Relaxed structures from a DFT study of a Ge dangling bond (backed by two Si and one Ge) near the interface of SiO2 on relaxed Si0.5Ge0.5(001)

They can include metastable forms and reference structures, such as a clean host or a free molecule. Learned potentials proposed many of the starting structures, and made any amorphous part.

A reaction's end (Ge47H5O72Si89, net moment 1 μB), relaxed in r2SCAN:
213
Lattice="11.1006 0 0 0 11.1006 0 0.0499 0.6202 30.3851" pbc="T T T"
O 10.474 5.476 0.084
O 10.954 0.358 0.311
Ge 1.685 7.305 0.449
O 5.352 9.18 0.409
O 3.521 10.967 0.429
Ge 6.645 1.146 0.514
Si 4.694 4.759 0.697
Si 6.607 6.289 0.718
Si 0.95 1.472 0.813
Si 9.925 10.272 0.792
Si 9.521 4.427 0.877
Si 5.851 8.288 1.696
Si 2.709 0.32 1.815
Ge 5.641 2.918 1.908
Si 2.852 5.726 1.857
Ge 0.113 8.557 1.894
Si 8.236 0.15 2.039
Ge 10.959 3.026 2.114
Si 8.204 5.645 2.29
Ge 4.241 7.163 3.21
Ge 4.14 1.575 3.276
Si 1.465 4.368 3.287
Ge 9.748 7.163 3.322
Si 6.99 9.721 3.284
Si 1.543 9.879 3.276
Ge 9.6 1.549 3.456
Si 6.958 4.156 3.526
Ge 5.55 11.165 4.623
Ge 0.057 0.107 4.677
Si 2.805 2.982 4.687
Ge 0.053 5.709 4.692
Ge 5.531 5.663 4.713
Si 2.874 8.518 4.673
Si 8.392 8.508 4.743
Si 8.339 2.907 4.91
Ge 6.951 1.441 6.135
Ge 1.458 1.546 6.07
Si 4.139 4.319 6.119
Si 9.764 4.331 6.123
Ge 1.486 7.111 6.07
Ge 7.02 7.057 6.081
Si 4.185 9.862 6.089
Si 9.753 9.865 6.111
Ge 5.574 2.935 7.485
Ge 0.07 2.958 7.485
Si 2.796 5.683 7.489
Si 8.382 5.663 7.485
Ge 0.071 8.507 7.49
Ge 5.614 8.507 7.458
Si 2.822 11.224 7.463
Si 8.377 11.194 7.5
Ge 4.192 7.091 8.845
Ge 4.169 1.524 8.88
Ge 9.748 1.53 8.856
Si 1.462 4.315 8.88
Si 7.031 4.287 8.861
Ge 9.74 7.073 8.866
Si 7.019 9.845 8.873
Si 1.485 9.869 8.879
Si 8.403 2.933 10.249
Si 2.83 2.961 10.249
Ge 5.614 5.672 10.221
Si 8.366 8.482 10.233
Ge 0.044 5.652 10.267
Si 2.85 8.494 10.257
Ge 0.075 11.235 10.261
Ge 5.621 11.222 10.261
Si 4.209 4.318 11.603
Ge 1.496 7.05 11.639
Ge 7.008 7.086 11.642
Si 9.736 9.836 11.574
Si 4.219 9.854 11.642
Ge 7.058 1.537 11.661
Ge 1.493 1.572 11.668
Si 9.743 4.281 11.658
Ge 0.028 8.479 12.943
Ge 5.643 3.02 12.997
Si 2.867 5.624 13.032
Si 8.363 5.652 12.998
Si 2.892 11.245 13.006
Si 8.421 11.163 13.001
Ge 0.082 2.983 13.09
Ge 5.592 8.487 13.068
Si 1.444 9.863 14.251
Ge 9.757 1.497 14.394
Ge 4.311 1.569 14.387
Si 6.97 4.414 14.448
Ge 9.763 7.014 14.351
Si 7.085 9.805 14.415
Si 1.547 4.307 14.504
Ge 4.147 7.062 14.464
Si 8.34 2.947 15.662
Si 2.689 8.507 15.71
Ge 0.188 5.804 15.837
Si 8.439 8.407 15.778
Ge 0.146 11.204 15.76
Ge 5.773 11.245 15.778
Si 2.891 2.855 15.872
Ge 5.591 5.791 15.958
Ge 3.822 10.247 16.827
Ge 10.017 4.049 16.903
Si 10.23 9.405 16.933
Si 2.091 0.841 16.96
Si 7.153 1.584 17.138
Si 0.89 7.783 17.089
Si 4.242 4.27 17.246
Si 7.07 7.189 17.312
H 11.027 2.975 17.377
O 8.373 0.923 18.046
O 3.254 5.093 18.329
O 7.787 6.06 18.259
O 6.433 8.311 18.345
H 4.028 9.875 18.287
Si 5.582 2.735 18.447
O 9.811 9.841 18.473
O 1.974 0.732 18.626
O 1.069 7.713 18.748
O 4.438 1.713 19.048
H 9.443 4.328 19.106
Si 8.895 10.981 19.163
O 0.799 5.248 19.412
O 2.147 3.035 19.535
Si 2.273 4.617 19.538
Si 8.755 5.574 19.466
Si 2.916 1.629 19.594
O 6.458 3.348 19.683
O 9.825 6.767 19.722
Si 0.339 6.749 19.827
Si 6.54 9.046 19.787
O 7.564 10.29 19.784
O 9.802 0.65 20.282
O 5.078 9.577 20.282
O 7.931 5.209 20.81
O 5.335 5.356 20.899
O 7.034 7.976 20.915
Si 6.576 4.34 20.951
O 2.787 5.039 21.005
O 3.046 1.151 21.118
O 3.761 7.449 21.095
O 0.747 7.111 21.344
Si 4.244 8.928 21.523
Si 3.995 5.923 21.566
Si 10.318 11.366 21.773
O 2.962 9.79 21.952
O 9.808 9.847 21.97
O 0.813 11.383 22.063
Si 2.417 11.291 22.241
O 6.608 3.444 22.277
Si 6.737 7.975 22.511
O 5.319 8.748 22.745
O 9.612 1.225 22.852
Si 0.472 6.855 22.913
O 6.679 6.47 23.08
O 10.959 5.395 23.238
O 4.021 5.787 23.171
O 7.892 8.711 23.33
Si 9.449 9.072 23.331
O 10.456 7.851 23.474
O 2.944 0.618 23.71
Si 6.38 3.043 23.819
O 1.828 7.074 23.756
O 4.981 2.272 23.97
Si 9.112 1.938 24.206
O 9.633 3.439 24.151
O 7.502 1.974 24.266
Si 3.102 6.321 24.393
Si 10.009 4.948 24.474
O 8.673 5.844 24.641
Si 7.066 5.91 24.554
O 9.636 9.982 24.613
O 6.452 4.412 24.698
Si 3.895 1.391 24.77
O 2.682 5.042 25.268
O 3.904 7.376 25.307
O 9.657 1.238 25.561
O 2.975 2.442 25.573
O 6.482 6.952 25.657
O 4.609 11.499 25.846
O 10.817 5.037 25.863
Si 10.102 10.818 25.869
O 0.61 10.717 26.034
Si 3.094 3.876 26.292
Si 5.129 7.546 26.352
O 5.191 9.105 26.791
O 4.558 4.127 26.929
Si 4.441 10.508 27.131
O 9.422 10.195 27.203
O 2.85 10.282 27.341
Si 1.387 10.923 27.444
O 2.109 3.883 27.544
Si 10.569 5.029 27.452
O 4.884 6.646 27.674
O 1.337 1.39 27.773
O 9.066 5.54 27.787
O 10.767 3.527 28.071
Si 5.113 5.093 28.098
O 0.531 6.072 28.108
O 6.67 4.682 28.235
Si 1.139 2.881 28.327
O 4.99 11.135 28.536
Si 10.099 9.672 28.577
O 0.561 10.137 28.59
O 10.146 8.08 28.776
Si 7.943 5.375 28.935
Si 0.149 7.027 29.365
O 4.386 4.906 29.532
O 7.419 6.775 29.608
H 7.417 2.271 29.658
O 9.283 10.33 29.801
O 1.549 2.885 29.88
O 8.56 4.423 30.113
Si 5.039 11.256 30.175
H 2.766 8.924 30.312

A reaction's end (Ge47H5O72Si89, net moment 1 μB), relaxed in HSE06:
213
Lattice="11.1006 0 0 0 11.1006 0 0.0499 0.6202 30.3851" pbc="T T T"
O 10.449 5.53 0.127
O 10.954 0.358 0.323
O 5.376 9.179 0.397
O 3.545 10.955 0.436
Ge 6.65 1.151 0.505
Ge 1.692 7.314 0.478
Si 4.704 4.789 0.703
Si 6.622 6.299 0.742
Si 0.964 1.47 0.773
Si 9.934 10.268 0.799
Si 9.523 4.445 0.9
Si 5.856 8.303 1.699
Si 2.715 0.327 1.8
Ge 5.638 2.926 1.897
Si 2.86 5.738 1.876
Ge 0.115 8.563 1.916
Si 8.237 0.156 2.033
Ge 10.984 3.033 2.093
Si 8.202 5.647 2.317
Ge 4.239 7.187 3.216
Ge 4.13 1.593 3.272
Si 1.465 4.379 3.295
Ge 9.738 7.178 3.339
Si 6.985 9.738 3.285
Si 1.541 9.902 3.281
Ge 9.601 1.568 3.441
Si 6.941 4.161 3.532
Ge 5.537 11.179 4.62
Ge 0.044 0.123 4.676
Si 2.794 2.993 4.692
Ge 0.041 5.716 4.701
Ge 5.518 5.677 4.714
Si 2.865 8.539 4.679
Si 8.376 8.525 4.751
Si 8.332 2.918 4.907
Ge 6.937 1.455 6.133
Ge 1.439 1.562 6.074
Si 4.12 4.337 6.12
Si 9.74 4.348 6.135
Ge 1.471 7.128 6.072
Ge 7 7.074 6.085
Si 4.167 9.883 6.097
Si 9.735 9.886 6.112
Ge 0.047 2.971 7.492
Ge 5.554 2.952 7.482
Si 2.774 5.696 7.491
Si 8.353 5.685 7.497
Ge 0.047 8.524 7.49
Ge 5.591 8.522 7.465
Si 2.798 11.241 7.469
Si 8.355 11.207 7.504
Ge 4.141 1.548 8.882
Ge 9.717 1.546 8.865
Si 1.437 4.333 8.884
Si 6.995 4.309 8.867
Ge 4.161 7.108 8.851
Ge 9.707 7.104 8.876
Si 1.455 9.887 8.882
Si 6.993 9.865 8.879
Si 8.366 2.956 10.247
Ge 5.568 5.684 10.237
Si 2.798 2.979 10.258
Ge 11.109 5.668 10.262
Si 2.812 8.511 10.257
Si 8.331 8.512 10.253
Ge 0.041 11.247 10.273
Ge 5.589 11.244 10.261
Si 4.154 4.337 11.634
Ge 1.446 7.071 11.635
Ge 6.97 7.1 11.647
Si 4.179 9.873 11.633
Si 9.691 9.873 11.609
Ge 1.458 1.588 11.675
Ge 7.014 1.574 11.66
Si 9.705 4.301 11.654
Ge 5.606 3.043 13.021
Si 2.781 5.641 13.049
Si 8.327 5.662 12.999
Ge 11.079 8.482 12.957
Si 8.376 11.233 13.024
Si 2.856 11.256 13.004
Ge 0.037 3.002 13.087
Ge 5.544 8.503 13.057
Si 1.4 9.878 14.239
Ge 4.265 1.578 14.393
Ge 9.711 1.567 14.439
Ge 9.714 7.005 14.378
Ge 4.079 7.082 14.442
Si 7.036 9.842 14.385
Si 1.462 4.321 14.535
Si 6.952 4.437 14.471
Si 2.625 8.517 15.699
Si 8.388 8.458 15.739
Ge 0.089 11.213 15.734
Si 8.329 3.02 15.769
Ge 5.723 11.243 15.78
Si 2.83 2.865 15.857
Ge 0.066 5.747 15.936
Ge 5.536 5.827 15.92
Ge 3.751 10.258 16.824
Si 2.015 0.85 16.933
Si 10.19 9.411 16.919
Si 7.14 1.563 17.134
Si 0.831 7.766 17.068
Si 4.237 4.25 17.197
Si 6.953 7.318 17.239
Ge 9.812 4.176 17.272
O 8.36 0.928 18.058
O 7.622 6.225 18.23
O 3.314 5.092 18.308
O 6.359 8.464 18.268
H 3.934 9.873 18.286
Si 5.488 2.623 18.379
O 9.787 9.847 18.459
O 1.827 0.75 18.593
O 1.032 7.673 18.719
O 4.333 1.526 18.78
Si 8.787 5.459 19.038
Si 8.899 10.992 19.172
O 0.9 5.197 19.425
Si 2.893 1.552 19.513
O 2.261 3.018 19.535
Si 2.383 4.596 19.538
O 9.837 6.574 19.587
O 6.128 3.117 19.782
Si 0.335 6.669 19.78
Si 6.527 9.091 19.753
O 7.574 10.312 19.809
O 9.821 0.646 20.285
O 8.088 4.753 20.324
O 5.082 9.621 20.287
H 10.862 3.139 20.847
Si 6.651 4.206 20.832
O 7.029 7.971 20.827
O 5.543 5.378 20.908
O 3.131 1.051 21.014
O 2.964 5.012 20.975
O 3.873 7.428 21.065
O 0.681 7.069 21.3
H 10.832 3.392 21.546
Si 4.162 5.91 21.535
Si 4.292 8.918 21.522
Si 10.393 11.386 21.764
O 2.996 9.749 21.978
O 9.96 9.851 21.977
O 0.891 11.442 22.021
O 6.817 3.461 22.243
Si 2.488 11.277 22.197
Si 6.805 7.981 22.433
O 5.389 8.736 22.721
O 9.679 1.206 22.87
Si 0.504 6.839 22.884
O 6.819 6.48 23.008
O 4.137 5.797 23.145
O 7.969 8.742 23.201
O 11.001 5.39 23.254
Si 9.523 9.073 23.308
O 10.521 7.848 23.488
O 3.035 0.647 23.644
O 1.903 7.047 23.651
Si 6.48 3.054 23.764
O 5.097 2.244 23.878
Si 9.203 1.931 24.224
O 9.789 3.408 24.208
O 7.599 2.022 24.283
Si 3.17 6.324 24.332
Si 10.071 4.943 24.499
Si 7.111 5.912 24.498
O 6.462 4.431 24.631
O 8.708 5.791 24.642
O 9.616 9.941 24.626
Si 3.993 1.408 24.705
O 2.743 5.059 25.222
O 3.932 7.394 25.263
O 3.091 2.481 25.493
O 9.712 1.2 25.571
O 6.509 6.97 25.573
O 4.662 11.52 25.814
O 10.856 5.107 25.892
Si 10.123 10.773 25.866
O 0.629 10.636 26.006
Si 3.145 3.894 26.25
Si 5.17 7.569 26.291
O 5.232 9.126 26.733
O 4.577 4.165 26.94
Si 4.479 10.522 27.091
O 9.448 10.181 27.211
O 2.889 10.289 27.289
Si 1.416 10.9 27.397
O 2.119 3.854 27.467
Si 10.593 5.032 27.473
O 4.948 6.682 27.624
O 1.346 1.376 27.674
O 9.094 5.543 27.818
O 10.783 3.509 28.03
Si 5.141 5.141 28.092
O 0.561 6.031 28.18
Si 1.154 2.854 28.258
O 6.687 4.705 28.252
O 5.003 11.125 28.518
Si 10.144 9.671 28.575
O 0.602 10.148 28.575
O 10.2 8.08 28.756
Si 7.962 5.388 28.957
Si 0.165 7.026 29.395
O 4.401 4.994 29.522
O 7.435 6.782 29.636
H 7.424 2.288 29.653
O 1.559 2.833 29.812
O 9.324 10.312 29.803
O 8.574 4.434 30.133
Si 5.052 11.25 30.158
H 2.773 8.928 30.333

A reaction's end (Ge47H5O72Si89, net moment 1 μB), relaxed in HSE06:
213
Lattice="11.1006 0 0 0 11.1006 0 0.0499 0.6202 30.3851" pbc="T T T"
O 10.443 5.509 0.11
O 10.944 0.343 0.339
O 5.358 9.171 0.418
Ge 6.646 1.137 0.518
Ge 1.68 7.297 0.468
O 3.53 10.952 0.45
Si 4.696 4.766 0.72
Si 6.609 6.286 0.748
Si 0.946 1.458 0.803
Si 9.922 10.254 0.813
Si 9.516 4.435 0.896
Si 5.851 8.287 1.71
Si 2.706 0.317 1.819
Ge 5.642 2.912 1.913
Si 2.851 5.726 1.876
Ge 0.114 8.548 1.916
Si 8.232 0.143 2.048
Ge 10.969 3.027 2.109
Si 8.201 5.639 2.316
Ge 4.238 7.167 3.22
Ge 4.135 1.577 3.282
Si 1.468 4.364 3.299
Ge 9.745 7.162 3.34
Si 6.988 9.717 3.295
Si 1.543 9.882 3.287
Ge 9.601 1.551 3.454
Si 6.952 4.146 3.538
Ge 5.546 11.163 4.625
Ge 0.053 0.108 4.68
Si 2.804 2.982 4.697
Ge 0.052 5.704 4.701
Ge 5.527 5.662 4.716
Si 2.873 8.523 4.682
Si 8.388 8.509 4.755
Si 8.34 2.903 4.915
Ge 6.949 1.437 6.137
Ge 1.456 1.545 6.075
Si 4.136 4.32 6.125
Si 9.76 4.329 6.129
Ge 1.485 7.111 6.075
Ge 7.018 7.054 6.086
Si 4.182 9.864 6.096
Si 9.75 9.868 6.115
Ge 5.573 2.936 7.485
Ge 0.068 2.959 7.488
Si 2.794 5.683 7.493
Si 8.38 5.661 7.489
Ge 0.069 8.509 7.492
Ge 5.612 8.507 7.46
Si 2.82 11.224 7.467
Si 8.375 11.193 7.504
Ge 4.189 7.093 8.848
Ge 4.166 1.527 8.881
Ge 9.744 1.532 8.859
Si 1.461 4.315 8.882
Si 7.03 4.287 8.862
Ge 9.737 7.074 8.867
Si 7.018 9.845 8.874
Si 1.484 9.87 8.88
Si 8.4 2.936 10.249
Si 2.827 2.963 10.249
Ge 5.614 5.673 10.219
Si 8.362 8.482 10.233
Ge 0.043 5.653 10.267
Si 2.848 8.498 10.257
Ge 0.074 11.238 10.261
Ge 5.62 11.223 10.259
Si 4.206 4.321 11.599
Ge 1.495 7.052 11.638
Ge 7.004 7.088 11.644
Si 9.734 9.837 11.568
Si 4.215 9.857 11.639
Ge 7.056 1.538 11.659
Ge 1.491 1.575 11.67
Si 9.738 4.285 11.655
Ge 0.026 8.482 12.937
Ge 5.64 3.023 12.991
Si 2.867 5.625 13.028
Si 8.361 5.652 12.996
Si 2.892 11.246 13.004
Si 8.42 11.162 12.993
Ge 0.077 2.989 13.088
Ge 5.585 8.49 13.067
Si 1.444 9.865 14.245
Ge 9.759 7.019 14.344
Ge 9.751 1.497 14.384
Ge 4.308 1.574 14.383
Si 6.968 4.415 14.443
Si 7.085 9.808 14.406
Si 1.544 4.315 14.497
Ge 4.14 7.066 14.465
Si 8.334 2.944 15.654
Si 2.679 8.512 15.709
Ge 0.146 11.209 15.744
Ge 0.184 5.812 15.827
Si 8.437 8.413 15.769
Ge 5.774 11.251 15.767
Si 2.885 2.862 15.859
Ge 5.59 5.791 15.952
Ge 3.818 10.258 16.814
Si 2.089 0.853 16.944
Ge 10.037 4.029 16.877
Si 10.228 9.415 16.92
Si 7.149 1.587 17.136
Si 0.879 7.788 17.087
Si 4.234 4.269 17.236
H 11.063 2.947 17.304
Si 7.077 7.186 17.3
O 8.354 0.935 18.064
O 7.812 6.059 18.23
O 3.252 5.085 18.323
O 6.443 8.3 18.338
H 4.031 9.891 18.276
Si 5.569 2.734 18.431
O 9.81 9.863 18.453
O 1.966 0.751 18.607
O 1.052 7.71 18.744
O 4.427 1.711 19.019
H 9.454 4.321 19.087
Si 8.892 10.986 19.163
O 0.803 5.25 19.412
Si 8.76 5.563 19.447
O 2.151 3.041 19.546
Si 2.276 4.62 19.536
Si 2.912 1.632 19.58
O 6.435 3.344 19.67
O 9.824 6.754 19.725
Si 0.334 6.746 19.828
Si 6.545 9.036 19.777
O 7.571 10.274 19.779
O 9.797 0.645 20.288
O 5.082 9.568 20.262
O 7.923 5.193 20.779
Si 6.574 4.324 20.94
O 5.332 5.335 20.921
O 7.03 7.968 20.905
O 2.788 5.055 20.996
O 3.058 1.148 21.099
O 3.783 7.45 21.109
O 0.734 7.112 21.347
Si 4.26 8.934 21.517
Si 3.998 5.922 21.574
Si 10.336 11.378 21.776
O 2.982 9.799 21.946
O 9.827 9.868 21.998
O 0.832 11.391 22.044
Si 2.433 11.297 22.229
O 6.632 3.421 22.26
Si 6.741 7.978 22.499
O 5.339 8.772 22.733
O 9.654 1.248 22.858
Si 0.47 6.868 22.919
O 6.67 6.479 23.076
O 10.947 5.415 23.246
O 4.007 5.783 23.177
O 7.905 8.7 23.306
Si 9.452 9.082 23.343
O 10.476 7.878 23.493
O 2.956 0.629 23.697
Si 6.404 3.031 23.802
O 1.827 7.074 23.757
O 5.024 2.23 23.953
Si 9.151 1.946 24.216
O 9.689 3.439 24.189
O 7.544 1.993 24.264
Si 3.097 6.323 24.398
Si 10.011 4.964 24.487
Si 7.053 5.905 24.542
O 8.656 5.828 24.631
O 9.581 9.974 24.642
O 6.44 4.407 24.67
Si 3.918 1.387 24.759
O 2.685 5.051 25.281
O 3.901 7.377 25.309
O 3.019 2.462 25.549
O 9.679 1.231 25.567
O 6.471 6.941 25.649
O 4.604 11.494 25.849
O 10.803 5.093 25.879
Si 10.089 10.806 25.882
O 0.594 10.665 26.031
Si 3.106 3.88 26.294
Si 5.128 7.546 26.349
O 5.19 9.105 26.784
O 4.554 4.144 26.954
Si 4.436 10.502 27.131
O 9.413 10.21 27.228
O 2.846 10.276 27.333
Si 1.379 10.905 27.428
O 2.105 3.859 27.531
Si 10.561 5.031 27.465
O 1.318 1.378 27.718
O 4.893 6.657 27.678
O 9.061 5.536 27.815
O 10.759 3.514 28.039
Si 5.112 5.111 28.118
O 0.528 6.045 28.149
Si 1.124 2.858 28.296
O 6.664 4.689 28.263
O 4.978 11.118 28.543
Si 10.104 9.673 28.587
O 0.562 10.144 28.595
O 10.163 8.08 28.759
Si 7.94 5.375 28.962
Si 0.141 7.024 29.381
O 4.385 4.94 29.55
O 7.417 6.77 29.64
H 7.42 2.265 29.663
O 1.526 2.84 29.849
O 9.292 10.305 29.823
O 8.559 4.423 30.135
Si 5.038 11.242 30.181
H 2.762 8.911 30.323
